Relaxed structures: amorphous Si59N36B5 at 2.596 g/cm³

A learned potential made each cell by melting and quenching, and DFT then relaxed it at 0 K.

A cell of the glass, at a fixed density (B5N35Si58), relaxed in r2SCAN+rVV10:
98
Lattice="11.1605 0 0 0 11.1605 0 0 0 11.1605" pbc="T T T"
Si 3.603 2.091 0.157
N 9.444 4.156 0.287
Si 5.07 9.151 0.263
Si 1.335 10.238 0.28
Si 6.191 5.09 0.43
Si 6.693 7.423 0.52
N 9.598 1.411 0.695
Si 5.046 0.284 0.793
Si 9.722 5.822 0.825
Si 2.998 8.881 1.132
Si 4.046 5.735 1.195
Si 0.788 6.154 1.45
Si 9.079 11.02 1.367
Si 9.441 2.933 1.495
Si 10.846 9.478 1.676
Si 3.812 3.58 1.865
Si 1.019 3.855 1.958
Si 6.704 4.035 2.436
N 5.454 0.378 2.472
N 8.043 2.918 2.511
Si 7.46 8.153 2.576
N 10.745 3.161 2.65
Si 1.684 10.54 2.694
N 8.172 0.141 2.8
N 2.383 3.238 2.796
N 5.217 3.215 2.852
Si 8.716 6.126 3.083
Si 0.819 8.018 3.111
Si 6.696 10.39 3.086
N 7.135 5.361 3.427
Si 4.016 6.602 3.391
Si 5.233 1.67 3.617
Si 3.171 8.79 3.628
Si 8.107 1.634 3.664
Si 6.245 6.758 3.999
Si 2.512 2.684 4.396
Si 10.742 2.805 4.361
N 3.822 1.594 4.619
N 6.665 1.563 4.565
N 9.441 1.741 4.771
N 1.016 1.943 4.852
Si 5.42 9.556 4.959
Si 10.716 7.829 5.119
N 10.872 4.269 5.289
Si 9.742 5.638 5.255
N 2.556 4.061 5.429
Si 3.59 5.457 5.392
B 9.481 0.74 5.843
Si 6.904 7.82 6.037
N 8.317 10.981 6.034
Si 6.798 0.703 6.072
Si 8.808 9.221 6.076
N 5.298 10.926 6.107
Si 3.902 0.807 6.168
Si 0.99 1.264 6.443
Si 1.108 4.115 6.363
N 0.814 7.978 6.361
N 2.344 0.148 6.584
Si 5.607 4.822 6.644
N 10.607 0.531 6.743
Si 2.102 6.858 6.778
Si 7.975 5.704 7.072
N 6.769 2.018 7.206
B 5.494 2.803 7.173
N 4.255 2.015 7.374
N 1.005 2.732 7.414
N 1.253 5.465 7.372
N 9.69 9.123 7.572
Si 0.066 8.345 7.868
Si 10.367 10.615 8.102
Si 2.317 10.53 8.172
Si 6.306 7.957 8.25
B 0.306 5.572 8.44
N 3.446 9.289 8.538
N 0.747 9.873 8.475
Si 4.967 6.058 8.555
B 3.7 1.877 8.699
B 0.451 3.01 8.709
N 10.958 6.907 8.833
Si 3.095 7.55 8.787
Si 7.151 2.295 8.877
N 8.563 5.442 8.851
N 11.019 4.319 9.034
N 2.749 0.797 9.089
Si 5.059 9.68 9.147
N 8.807 2.601 9.304
N 9.534 11.124 9.492
Si 5.475 3.96 9.635
N 0.306 1.948 9.739
Si 9.392 4.161 9.672
Si 9.454 6.734 9.72
N 4.142 2.776 9.779
Si 7.88 8.262 9.876
Si 6.289 0.435 9.983
Si 9.864 1.493 10.141
Si 1.696 1.156 10.449
Si 8.227 10.401 10.429
Si 2.442 6.941 11.136

A cell of the glass, at a fixed density (B5N37Si60), relaxed in r2SCAN+rVV10:
102
Lattice="11.3028 0 0 0 11.3028 0 0 0 11.3028" pbc="T T T"
Si 11.294 0.966 0.1
Si 2.283 1.654 0.065
Si 9.234 2.232 0.284
N 0.952 4.663 0.431
N 3.89 8.962 0.527
Si 7.115 3.525 0.749
N 8.294 7.502 0.666
Si 7.163 8.84 0.746
B 2.53 9.285 0.758
Si 10.882 5.613 0.877
N 3.725 4.505 1.099
N 0.326 7.193 1.149
N 7.756 10.46 1.089
Si 4.195 0.714 1.269
Si 2.14 3.651 1.297
N 6.851 5.126 1.356
Si 5.094 5.548 1.515
Si 8.202 6.176 1.858
Si 4.614 9.638 1.993
N 6.096 8.677 2.099
N 9.788 5.475 2.196
B 1.149 7.239 2.349
Si 10.84 0.746 2.403
Si 8.26 2.2 2.422
Si 2.13 8.979 2.702
Si 7.615 11.222 2.744
N 4.959 6.282 3.041
Si 0.754 2.713 3.191
N 1.057 6.204 3.344
Si 3.973 1.645 3.425
N 7.684 6.763 3.399
Si 6.136 7.513 3.368
N 3.717 9.206 3.469
Si 0.544 10.307 3.522
Si 10.812 5.495 3.648
N 10.911 3.794 3.989
Si 1.866 0.874 4.169
Si 9.46 10.941 4.169
Si 5.807 0.619 4.445
Si 9.317 3.138 4.408
Si 4.134 5.777 4.497
N 10.533 9.581 4.538
N 10.116 6.642 4.747
Si 3.384 3.572 4.774
Si 8.446 6.2 4.83
Si 1.924 6.502 4.91
N 5.756 8.127 4.899
Si 4.461 9.206 5.082
N 8.569 4.497 5.233
N 1.196 8.01 5.547
Si 10.761 8.096 5.451
N 5.061 10.728 5.526
Si 9.612 1.261 5.829
N 5.189 5.757 5.959
N 7.791 6.965 6.212
Si 1.936 4.666 6.313
Si 6.121 7.186 6.295
Si 2.067 0.286 6.381
Si 6.061 2.073 6.371
Si 4.769 4.134 6.581
N 3.628 8.664 6.592
Si 1.963 9.134 6.626
Si 4.393 0.411 6.838
Si 9.175 4.502 6.94
N 10.181 7.959 7.129
Si 0.272 1.494 7.226
Si 0.125 3.806 7.437
Si 7.959 1.204 7.484
Si 8.927 6.778 7.491
N 5.803 8.089 7.748
B 4.354 8.3 7.824
N 1.376 8.829 8.342
Si 10.768 8.801 8.498
Si 8.099 3.277 8.588
N 10.094 10.362 8.592
Si 4.01 3.744 8.825
Si 8.348 10.608 8.867
Si 2.622 1.877 9.02
N 8.162 7.201 9.009
Si 6.998 8.531 8.952
Si 4.044 0.029 9.112
B 2.241 7.734 9.106
N 3.684 7.96 9.098
Si 11.257 0.276 9.151
N 0.18 4.254 9.159
Si 1.892 10.289 9.518
Si 6.063 3.162 9.938
N 3.097 4.793 9.889
Si 9.911 4.037 9.954
N 1.495 6.846 9.952
Si 1.422 5.102 10.066
N 10.439 8.138 10.07
Si 9.103 7.106 10.462
N 6.232 8.64 10.514
Si 5.607 0.954 10.645
Si 4.63 7.933 10.64
N 9.786 5.557 10.823
Si 7.84 0.283 11.007
Si 0.584 7.951 10.957
N 1.555 9.37 10.995
B 3.789 5.22 11.093
N 4.675 6.35 11.299

A cell of the glass, at a fixed density (B5N35Si58), relaxed in r2SCAN+rVV10:
98
Lattice="11.1605 0 0 0 11.1605 0 0 0 11.1605" pbc="T T T"
N 8.809 3.781 0.014
N 0.538 10.315 0.038
N 7.691 9.133 0.093
Si 10.634 8.96 0.329
N 10.789 1.693 0.362
N 11.127 4.702 0.582
N 4.697 4.811 0.626
Si 4.834 8.898 0.577
N 0.551 7.601 0.658
N 3.077 8.877 0.706
Si 5.617 3.333 0.797
N 4.491 1.983 0.911
N 7.02 6.119 0.949
Si 3.073 5.006 1.032
Si 8.033 4.706 1.323
Si 8.021 0.629 1.65
Si 8.691 9.5 1.57
Si 1.974 7.804 1.653
Si 10.067 1.836 1.979
N 2.581 3.638 2.021
N 6.811 3.658 2.039
N 5.55 8.352 2.121
Si 10.703 4.271 2.24
N 2.421 6.171 2.172
Si 3.412 2.144 2.346
Si 6.408 6.856 2.476
N 9.199 5.052 2.577
Si 1.735 4.773 3.091
Si 6.392 0.476 3.291
Si 2.092 0.334 3.441
Si 1.636 9.17 3.44
N 5.428 5.73 3.486
N 7.778 7.035 3.538
Si 5.293 9.461 3.523
Si 6.23 4.131 3.648
Si 10.974 0.76 3.825
Si 8.511 8.584 3.826
Si 5.01 2.232 4.147
Si 8.654 5.618 4.152
Si 10.677 9.536 4.378
Si 3.465 8.433 4.686
N 7.492 4.448 4.832
Si 4.431 6.236 4.869
Si 2.591 4.689 5.247
Si 7.776 0.602 5.257
Si 6.866 9.589 5.323
Si 11.043 2.314 5.627
Si 9.968 7.251 5.725
Si 10.273 4.545 5.793
Si 2.221 0.285 5.877
Si 0.871 6.086 6.055
Si 6.083 1.877 6.241
Si 2.032 2.593 6.513
Si 7.55 4.479 6.599
Si 0.117 10.102 6.6
Si 3.396 9.587 6.705
Si 9.367 0.233 6.994
N 10.198 1.753 7.058
N 9.169 4.227 7.137
N 7.232 6.115 7.094
Si 5.48 6.401 7.107
N 6.495 3.249 7.278
N 9.415 7.409 7.398
Si 5.56 9.556 7.408
B 8.078 7.048 7.846
N 0.44 9.024 7.936
Si 5.766 0.542 8.002
Si 9.703 2.944 8.177
Si 1.621 6.439 8.189
Si 2.123 8.739 8.463
Si 10.506 7.874 8.669
Si 7.931 0.586 8.869
Si 1.554 2.826 8.873
Si 5.726 3.062 8.921
Si 4.908 5.118 8.878
Si 5.811 7.918 8.95
N 7.551 7.709 9.06
N 4.905 1.52 9.186
N 8.499 2.246 9.222
N 11.019 3.344 9.217
Si 2.723 4.809 9.27
N 0.233 6.535 9.286
B 1.742 1.141 10.004
B 8.297 8.414 10.12
N 9.725 8.482 10.056
B 7.942 3.014 10.338
N 2.817 0.286 10.436
N 6.53 3.104 10.501
N 5.186 7.664 10.568
Si 4.424 0.814 10.725
Si 2.177 9.822 10.681
N 2.275 5.533 10.786
B 0.397 0.619 10.9
Si 10.503 3.354 10.861
Si 5.673 6.018 10.939
Si 0.636 6.096 10.922
Si 7.094 10.726 10.924
N 5.33 10.512 11.107

A cell of the glass, at a fixed density (B5N37Si60), relaxed in r2SCAN+rVV10:
102
Lattice="11.3028 0 0 0 11.3028 0 0 0 11.3028" pbc="T T T"
N 8.16 2.39 0.107
Si 8.677 4.104 0.08
N 10.283 4.823 0.192
Si 5.307 10.575 0.285
Si 0.181 3.651 0.355
N 1.812 4.157 0.379
Si 0.782 8.469 0.413
Si 10.145 6.637 0.553
Si 3.008 11.147 0.601
Si 8.597 10.222 0.738
N 3.103 1.65 0.769
N 3.657 6.217 0.865
Si 6.176 8.372 0.943
N 10.948 2.21 1.194
Si 6.213 4.718 1.386
N 5.768 3.073 1.541
N 7.938 4.755 1.504
Si 7.23 2.065 1.587
Si 2.546 5.094 1.629
Si 10.566 9.591 1.837
Si 4.2 2.452 1.972
Si 4.656 6.968 2.109
Si 2.255 9.366 2.076
Si 6.001 0.247 2.253
N 3.32 3.82 2.628
Si 10.165 2.318 2.745
N 5.662 5.654 2.723
N 8.421 2.463 2.813
Si 10.027 7.501 2.827
Si 7.622 8.145 2.8
N 4.647 1.101 2.959
Si 8.61 4.193 3.032
Si 1.109 6.361 3.015
Si 7.773 10.41 3.046
N 10.318 3.995 3.198
Si 3.005 7.632 3.563
N 10.905 1.241 3.845
Si 10.707 10.783 3.906
Si 1.727 10.329 4.148
Si 6.44 5.924 4.245
N 6.732 7.606 4.19
Si 2.997 3.907 4.332
Si 0.155 4.633 4.314
N 7.957 5.06 4.35
N 2.316 0.662 4.381
Si 3.988 1.03 4.515
N 1.341 3.401 4.61
Si 0.99 1.699 4.785
N 3.915 2.647 5.079
Si 8.792 10.014 5.183
Si 9.86 7.865 5.264
Si 2.953 8.9 5.514
N 5.082 0.19 5.571
Si 8.985 5.736 5.62
Si 6.916 8.483 5.677
N 10.558 4.967 5.755
N 5.666 5.734 5.812
Si 3.966 5.534 5.995
B 6.133 1.026 6.151
Si 5.036 9.824 6.171
B 4.506 2.925 6.322
Si 8.031 0.368 6.64
N 5.782 2.361 6.627
Si 0.733 1.214 7.048
Si 6.695 6.585 7.125
N 3.749 3.906 7.172
N 8.19 5.626 7.185
B 2.214 3.88 7.319
Si 11.259 5.578 7.276
B 9.141 1.817 7.448
N 1.65 5.207 7.43
Si 1.643 8.448 7.403
Si 10.713 7.833 7.469
N 1.468 2.737 7.66
N 10.521 1.726 7.823
N 8.324 2.932 7.892
Si 2.841 6.455 7.877
Si 6.635 2.774 8.055
Si 1.601 10.621 8.291
Si 8.804 4.523 8.377
N 10.525 4.492 8.473
Si 5.515 9.746 8.537
Si 0.059 3.01 8.615
N 5.963 4.21 8.73
Si 7.254 0.057 8.908
Si 4.263 4.17 8.858
N 6.257 1.515 9.134
N 3.614 5.693 9.301
Si 6.157 7.639 9.309
Si 3.609 10.754 9.39
N 3.793 2.836 9.84
B 6.622 4.732 9.92
N 8.059 4.768 9.925
Si 4.785 1.313 9.964
N 0.638 2.538 10.248
Si 1.046 10.558 10.604
Si 8.724 0.887 10.658
Si 4.562 6.323 10.664
Si 2.437 2.754 10.893
Si 8.073 8.007 10.88
Si 11.001 1.129 11.081
N 5.814 5.154 11.051

A cell of the glass, at a fixed density (B5N35Si58), relaxed in r2SCAN+rVV10:
98
Lattice="11.1605 0 0 0 11.1605 0 0 0 11.1605" pbc="T T T"
Si 5.036 7.285 0.014
Si 8.592 7.181 0.257
Si 0.956 3.654 0.36
Si 5.96 4.338 0.539
N 2.739 10.025 0.514
N 6.139 2.619 0.574
Si 3.09 8.379 0.646
Si 7.708 1.901 0.709
N 3.295 1.975 0.699
Si 6.85 8.636 0.717
Si 9.271 3.579 0.828
Si 10.909 10.849 0.753
Si 1.15 7.266 0.889
Si 10.391 8.485 0.882
Si 4.887 1.514 0.969
B 1.603 10.611 1.427
Si 7.886 5.287 1.5
Si 2.007 5.307 1.603
Si 4.362 5.654 1.613
N 0.864 2.485 1.666
Si 2.119 1.32 1.839
N 7.768 0.978 2.202
Si 10.523 2.712 2.532
Si 9.456 0.656 2.578
N 5.029 1.182 2.656
Si 6.913 8.492 3.041
Si 10.978 7.969 3.129
Si 6.507 0.554 3.282
Si 0.971 9.93 3.445
Si 5.475 6.601 3.502
Si 3.55 1.067 3.621
Si 7.107 4.849 3.721
Si 1.164 5.991 3.694
N 6.373 10.022 3.708
Si 8.928 7.657 4.148
Si 10.824 4.269 4.192
N 3.035 2.459 4.506
N 3.814 10.777 4.522
N 6.726 1.31 4.82
Si 2.721 9.451 4.843
N 0.205 10.929 4.805
Si 9.743 0.421 4.873
Si 8.936 5.507 5.026
Si 5.216 9.873 5.006
Si 6.413 2.99 5.111
Si 4.229 7.721 5.111
Si 1.57 3.17 5.227
Si 4.111 3.522 5.445
N 8.548 10.547 5.635
Si 2.558 5.268 5.702
N 9.79 1.8 5.996
Si 9.005 8.948 6.065
Si 7.187 0.305 6.196
Si 0.579 10.364 6.403
N 2.141 9.664 6.476
N 5.83 10.462 6.538
N 7.397 3.322 6.564
Si 0.205 2.072 6.749
Si 7.31 5.06 6.701
N 10.558 9.149 6.824
Si 8.409 2.022 7.097
Si 4.236 7.036 7.337
N 0.553 0.568 7.506
Si 3.88 3.008 7.712
Si 5.091 4.974 7.736
Si 7.462 7.795 7.703
N 5.676 8.006 7.859
N 0.277 3.175 8.067
Si 2.5 9.241 8.11
Si 5.458 9.707 8.059
N 2.72 7.535 8.216
Si 10.738 9.003 8.536
Si 1.802 3.896 8.564
B 1.499 6.864 8.589
N 9.053 2.125 8.726
B 8.005 9.477 8.716
N 9.647 5.205 8.76
N 1.16 5.485 8.775
B 10.908 5.958 8.776
N 0.041 7.378 8.823
N 3.918 9.963 8.835
N 1.098 9.735 9.008
N 9.293 10.009 9.047
N 6.774 10.186 9.037
Si 10.114 3.504 9.098
Si 0.962 0.295 9.172
Si 8.278 6.22 9.305
Si 9.268 0.566 9.641
Si 6.049 5.549 9.743
N 2.465 0.863 9.805
N 2.012 3.307 10.21
Si 3.61 10.828 10.331
N 10.839 0.572 10.353
B 2.647 2.08 10.543
Si 6.671 10.647 10.675
N 7.973 0.613 10.758
N 10.531 3.674 10.781
N 5.128 0.2 10.988

A cell of the glass, at a fixed density (B5N37Si60), relaxed in r2SCAN+rVV10:
102
Lattice="11.3028 0 0 0 11.3028 0 0 0 11.3028" pbc="T T T"
B 6.351 1.406 0.316
Si 4.626 0.257 0.397
N 0.618 1.629 0.377
Si 7.885 6.242 0.37
Si 0.262 11.206 0.496
B 10.911 2.65 0.557
N 0.181 4.079 0.578
Si 3.613 5.129 0.563
Si 2.209 2.342 0.781
N 9.869 10.944 0.781
N 7.302 0.539 0.939
N 5.221 4.526 0.95
N 9.04 5.119 0.852
N 9.529 2.451 0.961
N 3.16 0.899 1.103
Si 9.317 9.34 1.112
N 1.51 7.71 1.249
Si 8.934 0.913 1.435
B 6.784 10.525 1.357
N 7.619 9.371 1.54
N 5.365 10.471 1.558
N 6.91 6.482 1.754
N 1.034 10.509 1.892
Si 8.982 3.843 1.961
Si 2.427 6.499 2.14
N 1.946 3.086 2.314
Si 0.606 4.228 2.263
Si 6.151 5.012 2.375
N 10.29 8.638 2.403
Si 0.727 8.856 2.376
B 4.704 9.534 2.414
Si 2.499 11.239 2.411
Si 6.964 8.039 2.474
N 7.397 3.826 2.762
N 5.328 8.307 2.856
N 3.396 9.834 2.892
N 10.359 3.987 3.03
N 1.303 5.583 3.09
Si 4.302 7.077 3.556
Si 9.144 1.162 3.726
N 5.072 5.474 3.721
Si 9.696 7.818 3.829
N 7.972 8.077 3.848
N 2.4 0.875 3.864
Si 2.368 2.573 3.92
N 1.251 8.59 4.045
Si 7.398 2.749 4.254
Si 10.577 2.984 4.436
Si 2.789 9.251 4.433
N 3.952 2.978 4.693
N 1.01 3.333 4.748
Si 1.265 5.106 4.773
Si 4.322 4.642 5.133
Si 7.705 9.178 5.215
Si 3.004 0.084 5.305
N 4.788 0.191 5.267
Si 5.248 1.901 5.3
Si 9.21 10.939 5.388
N 2.793 5.348 5.617
Si 0.454 8.328 5.658
Si 4.28 8.054 5.871
Si 5.586 10.018 5.877
Si 8.906 3.428 5.973
Si 0.033 6.124 6.435
N 5.332 4.853 6.578
Si 11.13 10.456 6.565
Si 9.102 5.61 6.801
Si 7.882 7.563 6.81
Si 8.461 1.24 6.86
Si 5.775 6.513 7.046
N 5.312 2.135 7.05
Si 1.75 0.73 7.169
Si 2.354 8.405 7.224
Si 2.043 5.139 7.302
Si 5.604 3.646 7.819
Si 6.363 0.932 7.857
Si 1.832 2.984 8.29
Si 6.018 9.972 8.282
Si 10.701 3.291 8.436
N 7.24 3.593 8.456
Si 9.986 10.236 8.617
Si 2.414 10.294 8.609
Si 9.628 1.241 8.894
Si 8.327 4.853 8.913
Si 8.023 8.659 8.862
Si 2.426 6.83 8.972
Si 7.522 2.108 9.416
N 4.735 3.846 9.368
Si 6.191 6.905 9.371
B 3.376 3.427 9.709
N 9.807 4.297 9.652
Si 4.287 9.85 9.943
Si 0.582 9.814 9.978
N 7.049 5.453 10.249
Si 4.177 7.254 10.42
Si 5.916 4.06 10.709
Si 9.296 7.788 10.704
N 10.752 6.755 10.757
Si 0.96 7.618 10.817
N 6.791 2.609 10.942
N 2.955 3.599 11.092
Si 10.377 5.093 11.063
